Relaxed structures: P63/mmc Ru(0001) on I41md TaP(001)

5 cells of Ru(0001) on 3 of TaP(001), with [1-100] along [1-10]; the film is strained by +4.3% and +0.4% in the plane and −1.0% along its normal. The learned potential PET-MAD placed the film on the substrate, for up to three pairs of terminations. DFT then relaxed up to 6 Å on each side of the interface, with the rest of the substrate held and the rest of the film rigid, and the same atoms of each slab alone.

The interface (P15Ru30Ta15), relaxed in r2SCAN+rVV10:
60
Lattice="3.3177 3.3177 0 -6.6354 3.3177 0 0 0 38.4" pbc="T T F"
P -1.655 1.647 6.752
P -4.973 4.965 6.752
P -1.655 4.965 6.752
Ta -3.311 3.304 7.666
Ta 0.007 3.304 7.666
Ta -3.311 6.622 7.666
P 0.003 1.648 9.605
P -3.315 4.966 9.605
P 0.003 4.966 9.605
Ta -4.975 3.307 10.572
Ta -1.658 3.307 10.572
Ta 1.66 3.307 10.572
P 0 0 12.447
P -3.318 3.318 12.447
P 0 3.318 12.447
Ta -1.659 1.659 13.39
Ta 1.659 1.659 13.39
Ta -1.659 4.976 13.39
P -4.977 3.315 15.281
P -1.658 3.317 15.274
P 1.669 3.325 15.277
Ta 0.01 1.675 16.213
Ta -3.315 4.967 16.212
Ta 0.002 4.972 16.216
P -1.63 1.688 18.128
P 1.678 1.695 18.121
P -1.694 4.934 18.124
Ta -6.592 3.345 19.067
Ta -3.374 3.272 19.062
Ta 0.032 3.358 19.063
Ru -2.419 4.268 21.231
Ru -3.046 1.581 21.303
Ru -0.348 2.148 21.31
Ru 2.172 2.965 21.35
Ru -5.079 3.613 21.334
Ru -3.492 3.148 23.347
Ru -1.541 1.15 23.408
Ru 1.121 1.797 23.426
Ru -0.872 3.792 23.36
Ru -2.858 5.773 23.38
Ru -3.079 1.606 25.469
Ru -0.42 2.271 25.472
Ru 2.256 2.919 25.47
Ru -5.032 3.562 25.469
Ru -2.395 4.244 25.464
Ru -1.519 1.144 27.574
Ru 1.135 1.807 27.574
Ru -3.51 3.134 27.574
Ru -0.856 3.798 27.574
Ru -2.847 5.788 27.574
Ru -3.056 1.595 29.703
Ru -0.402 2.258 29.703
Ru 2.253 2.922 29.703
Ru -5.046 3.585 29.703
Ru -2.392 4.249 29.703
Ru -1.525 1.137 31.73
Ru 1.129 1.801 31.73
Ru -3.515 3.128 31.73
Ru -0.861 3.792 31.73
Ru -2.852 5.782 31.73

The strained slab of P63/mmc Ru(0001) alone (Ru30), relaxed in r2SCAN+rVV10:
30
Lattice="3.3177 3.3177 0 -6.6354 3.3177 0 0 0 24" pbc="T T F"
Ru -3.057 1.594 6.83
Ru -0.403 2.258 6.83
Ru 2.251 2.921 6.83
Ru -5.048 3.585 6.83
Ru -2.394 4.248 6.83
Ru -1.515 1.139 8.833
Ru 1.139 1.803 8.833
Ru -3.506 3.13 8.833
Ru -0.852 3.793 8.833
Ru -2.842 5.784 8.833
Ru -3.068 1.593 10.944
Ru -0.414 2.257 10.944
Ru 2.24 2.92 10.944
Ru -5.059 3.584 10.944
Ru -2.404 4.247 10.944
Ru -1.516 1.143 13.045
Ru 1.138 1.806 13.045
Ru -3.507 3.133 13.045
Ru -0.853 3.797 13.045
Ru -2.843 5.787 13.045
Ru -3.052 1.593 15.173
Ru -0.398 2.257 15.173
Ru 2.256 2.921 15.173
Ru -5.043 3.584 15.173
Ru -2.389 4.248 15.173
Ru -1.521 1.136 17.2
Ru 1.133 1.8 17.2
Ru -3.512 3.127 17.2
Ru -0.858 3.79 17.2
Ru -2.848 5.781 17.2
